Relaxed surfaces of Cu2ZnSiS2Se2 (P1)

Miller indices refer to the conventional cell with roughly a = 5.4 Å, b = 5.4 Å, c = 6.5 Å, alpha = 114.5°, beta = 114.5°, gamma = 90.0°. A slab's termination, or an adsorbate's site, needn't be the most stable one. Unless it was free, the lattice is the bulk crystal's, which may come from another functional.

A (20-3) slab (12 Cu, 12 S, 12 Se, 6 Si and 6 Zn atoms), relaxed in r2SCAN+rVV10 with the first 16 atoms held:
48
Lattice="5.3879 0 0 0.1112 15.1041 0 0 0 23.762" pbc="T T F"
Se 4.11 7.537 10.848
S 3.982 0.128 10.925
Si 2.707 1.868 10.882
Se 3.994 3.762 10.934
Cu 2.568 5.689 10.931
Zn 2.877 13.244 10.93
Cu 2.772 9.562 11.025
S 4.206 11.34 11.01
Se 1.361 1.906 12.737
Cu 5.207 0.058 12.82
Zn 0.127 7.614 12.819
S 1.344 9.602 12.814
Si 5.457 11.341 12.771
Se 1.356 13.235 12.823
Cu 5.411 3.931 12.914
S 1.457 5.709 12.899
Se 4.157 3.683 6.754
S 4.102 11.243 6.84
Se 4.353 14.902 6.929
S 4.278 7.45 7.222
Cu 3.191 1.779 7.668
Cu 3.092 5.534 7.687
Zn 3.163 9.345 7.717
Si 3.507 13.04 7.779
Zn 5.305 3.742 8.8
Cu 5.153 11.415 8.877
Se 1.547 13.171 8.906
Cu 5.298 0.21 9.049
S 1.318 5.701 9.04
Si 0.066 7.426 8.989
S 1.481 1.869 9.124
Se 1.255 9.442 9.088
S 3.972 3.978 14.642
Se 4.022 11.346 14.576
Zn 2.756 2.074 14.72
Si 2.683 5.74 14.722
Se 3.97 7.645 14.716
S 4.012 0.02 14.756
Cu 2.257 9.439 14.892
Cu 2.606 13.409 14.9
Si 0.553 15.003 15.826
Cu 0.352 3.835 15.918
Cu 0.489 7.767 16.144
Zn 0.427 11.159 16.134
Se 1.275 1.799 16.658
Se 1.569 5.681 16.658
S 1.269 13.295 16.759
S 1.531 9.514 16.995

A (20-3) slab (18 Cu, 18 S, 18 Se, 9 Si and 9 Zn atoms), relaxed in r2SCAN+rVV10 with the first 24 atoms held:
72
Lattice="5.3879 0 0 0.1112 15.1041 0 0 0 29.4289" pbc="T T F"
Se 1.361 1.906 12.737
Cu 5.207 0.058 12.82
Zn 0.127 7.614 12.819
S 1.344 9.602 12.814
Si 5.457 11.341 12.771
Se 1.356 13.235 12.823
Cu 5.411 3.931 12.914
S 1.457 5.709 12.899
Se 4.11 11.38 14.626
Zn 2.766 1.983 14.708
S 3.982 3.971 14.703
Si 2.707 5.71 14.66
Se 3.994 7.605 14.712
Cu 2.569 9.532 14.709
S 4.095 0.078 14.788
Cu 2.772 13.405 14.803
Si 5.345 0.079 16.549
Se 1.361 5.749 16.515
Se 1.244 1.974 16.601
Cu 5.207 3.901 16.598
Zn 0.127 11.456 16.597
S 1.344 13.444 16.592
Cu 5.411 7.774 16.692
S 1.457 9.551 16.677
Se 4.135 3.7 6.728
S 4.095 11.26 6.841
Se 4.366 14.912 6.918
S 4.268 7.459 7.244
Cu 3.197 1.783 7.648
Cu 3.082 5.537 7.695
Zn 3.16 9.363 7.725
Si 3.503 13.063 7.773
Zn 5.326 3.741 8.745
Cu 5.176 11.444 8.856
Se 1.555 13.197 8.909
S 1.309 5.708 9.049
Si 0.055 7.432 9.01
Cu 5.281 0.22 9.058
S 1.481 1.876 9.099
Se 1.243 9.452 9.085
S 3.974 0.141 10.934
Si 2.688 1.904 10.869
Se 4.05 3.735 10.905
Cu 2.582 5.627 10.917
Se 4.086 7.538 10.869
Cu 2.767 9.584 10.99
S 4.21 11.371 10.981
Zn 2.858 13.282 10.969
Se 4.011 0.127 18.414
Se 3.938 11.417 18.441
Zn 2.717 5.818 18.548
S 3.961 7.822 18.495
Si 2.634 9.514 18.47
Cu 2.721 2.183 18.555
S 4.127 3.968 18.584
Cu 2.578 13.406 18.558
S 1.243 2.207 20.273
Se 1.225 9.57 20.286
Zn 0.028 0.31 20.413
Si 5.333 3.958 20.415
Se 1.206 5.873 20.441
S 1.322 13.329 20.428
Cu 5.144 11.638 20.529
Cu 4.855 7.671 20.58
Si 3.198 13.184 21.402
Cu 2.988 2.037 21.579
Cu 3.134 5.968 21.847
Zn 3.035 9.369 21.83
Se 4.207 3.873 22.342
Se 4.001 15.091 22.286
S 3.87 11.507 22.432
S 4.149 7.729 22.693
